Relaxed surfaces of TiGaSi (Cmcm)

Miller indices refer to the conventional cell with roughly a = 3.7 Å, b = 13.7 Å, c = 3.6 Å. A slab's termination, or an adsorbate's site, needn't be the most stable one. Unless it was free, the lattice is the bulk crystal's, which may come from another functional.

A (010) slab (4 Ga, 4 Si and 4 Ti atoms), relaxed in r2SCAN with the first 4 atoms held:
12
Lattice="3.6169 0 0 0 3.6443 0 0 0 26.1961" pbc="T T F"
Si 0.904 0 11.631
Ti 2.713 1.822 12.042
Ga 2.713 0 14.236
Ga 0.904 1.822 14.154
Ga 0.904 0 7.44
Ga 2.713 1.822 7.458
Ti 0.904 1.822 9.511
Si 2.713 0 9.989
Ti 0.904 0 16.385
Si 2.713 1.822 16.72
Si 0.904 1.822 18.527
Ti 2.713 0 18.658

A (010) slab with Cl added as an adsorbate (1 Cl, 8 Ga, 8 Si and 8 Ti atoms), relaxed in r2SCAN with the first 16 atoms held:
25
Lattice="3.6169 3.6443 0 -3.6169 3.6443 0 0 0 26.1961" pbc="T T F"
Ga -0.904 1.822 6.208
Ga -2.713 3.644 6.19
Ga 0.904 3.644 6.19
Ga -0.904 5.466 6.208
Ti 0.904 1.822 8.261
Ti 0.904 5.466 8.261
Si -0.904 3.644 8.739
Si 2.713 3.644 8.739
Si -2.713 3.644 10.381
Si 0.904 3.644 10.381
Ti -0.904 1.822 10.792
Ti -0.904 5.466 10.792
Ga 0.904 1.822 12.904
Ga 0.904 5.466 12.904
Ga -0.904 3.644 12.986
Ga 2.713 3.644 12.986
Ti -2.702 3.644 15.12
Ti 0.893 3.644 15.12
Si -0.904 1.805 15.46
Si -0.904 5.484 15.46
Si 0.904 1.822 17.159
Si 0.904 5.466 17.159
Ti -0.904 3.644 17.432
Ti 2.713 3.644 17.698
Cl 2.713 3.644 19.926

A (010) slab with Cl added as an adsorbate (1 Cl, 8 Ga, 8 Si and 8 Ti atoms), relaxed in r2SCAN with the first 16 atoms held:
25
Lattice="3.6169 3.6443 0 -3.6169 3.6443 0 0 0 26.1961" pbc="T T F"
Ga -0.904 1.822 6.208
Ga -2.713 3.644 6.19
Ga 0.904 3.644 6.19
Ga -0.904 5.466 6.208
Ti 0.904 1.822 8.261
Ti 0.904 5.466 8.261
Si -0.904 3.644 8.739
Si 2.713 3.644 8.739
Si -2.713 3.644 10.381
Si 0.904 3.644 10.381
Ti -0.904 1.822 10.792
Ti -0.904 5.466 10.792
Ga 0.904 1.822 12.904
Ga 0.904 5.466 12.904
Ga -0.904 3.644 12.986
Ga 2.713 3.644 12.986
Ti 0.904 3.644 15.074
Ti -2.713 3.644 15.17
Si -0.904 1.822 15.472
Si -0.904 5.466 15.472
Si 0.904 1.966 17.142
Si 0.904 5.323 17.142
Ti -1.01 3.644 17.584
Ti 2.819 3.644 17.584
Cl -2.713 3.644 19.498

A (010) slab with OH added as an adsorbate (8 Ga, 1 H, 1 O, 8 Si and 8 Ti atoms), relaxed in r2SCAN with the first 16 atoms held:
26
Lattice="3.6169 3.6443 0 -3.6169 3.6443 0 0 0 26.1961" pbc="T T F"
Ga -0.904 1.822 6.208
Ga -2.713 3.644 6.19
Ga 0.904 3.644 6.19
Ga -0.904 5.466 6.208
Ti 0.904 1.822 8.261
Ti 0.904 5.466 8.261
Si -0.904 3.644 8.739
Si 2.713 3.644 8.739
Si -2.713 3.644 10.381
Si 0.904 3.644 10.381
Ti -0.904 1.822 10.792
Ti -0.904 5.466 10.792
Ga 0.904 1.822 12.904
Ga 0.904 5.466 12.904
Ga -0.904 3.644 12.986
Ga 2.713 3.644 12.986
Ti -2.721 3.644 15.124
Ti 0.915 3.644 15.122
Si -0.907 1.839 15.454
Si -0.907 5.448 15.459
Si 0.893 1.819 17.173
Si 0.896 5.471 17.171
Ti 2.699 3.643 17.414
Ti -0.919 3.648 17.766
O -0.945 3.667 19.58
H -1.519 3.828 20.328

A (010) slab with OH added as an adsorbate (8 Ga, 1 H, 1 O, 8 Si and 8 Ti atoms), relaxed in r2SCAN with the first 16 atoms held:
26
Lattice="3.6169 3.6443 0 -3.6169 3.6443 0 0 0 26.1961" pbc="T T F"
Ga -0.904 1.822 6.208
Ga -2.713 3.644 6.19
Ga 0.904 3.644 6.19
Ga -0.904 5.466 6.208
Ti 0.904 1.822 8.261
Ti 0.904 5.466 8.261
Si -0.904 3.644 8.739
Si 2.713 3.644 8.739
Si -2.713 3.644 10.381
Si 0.904 3.644 10.381
Ti -0.904 1.822 10.792
Ti -0.904 5.466 10.792
Ga 0.904 1.822 12.904
Ga 0.904 5.466 12.904
Ga -0.904 3.644 12.986
Ga 2.713 3.644 12.986
Ti 0.904 3.645 15.066
Ti -2.713 3.649 15.179
Si -0.908 1.825 15.486
Si -0.901 5.47 15.486
Si 0.904 2.055 17.136
Si 0.904 5.229 17.159
Ti -1.141 3.635 17.624
Ti 2.949 3.635 17.624
O -2.713 3.66 19.054
H -2.713 4.492 19.547

A (010) slab (8 Ga, 8 Si and 8 Ti atoms), relaxed in r2SCAN with the first 16 atoms held:
24
Lattice="3.6169 3.6443 0 -3.6169 3.6443 0 0 0 26.1961" pbc="T T F"
Ga -0.904 1.822 6.208
Ga -2.713 3.644 6.19
Ga 0.904 3.644 6.19
Ga -0.904 5.466 6.208
Ti 0.904 1.822 8.261
Ti 0.904 5.466 8.261
Si -0.904 3.644 8.739
Si 2.713 3.644 8.739
Si -2.713 3.644 10.381
Si 0.904 3.644 10.381
Ti -0.904 1.822 10.792
Ti -0.904 5.466 10.792
Ga 0.904 1.822 12.904
Ga 0.904 5.466 12.904
Ga -0.904 3.644 12.986
Ga 2.713 3.644 12.986
Ti -2.714 3.644 15.137
Ti 0.905 3.644 15.14
Si -0.905 1.822 15.477
Si -0.905 5.466 15.477
Si 0.904 1.823 17.279
Si 0.904 5.463 17.279
Ti -0.907 3.643 17.409
Ti 2.715 3.643 17.41
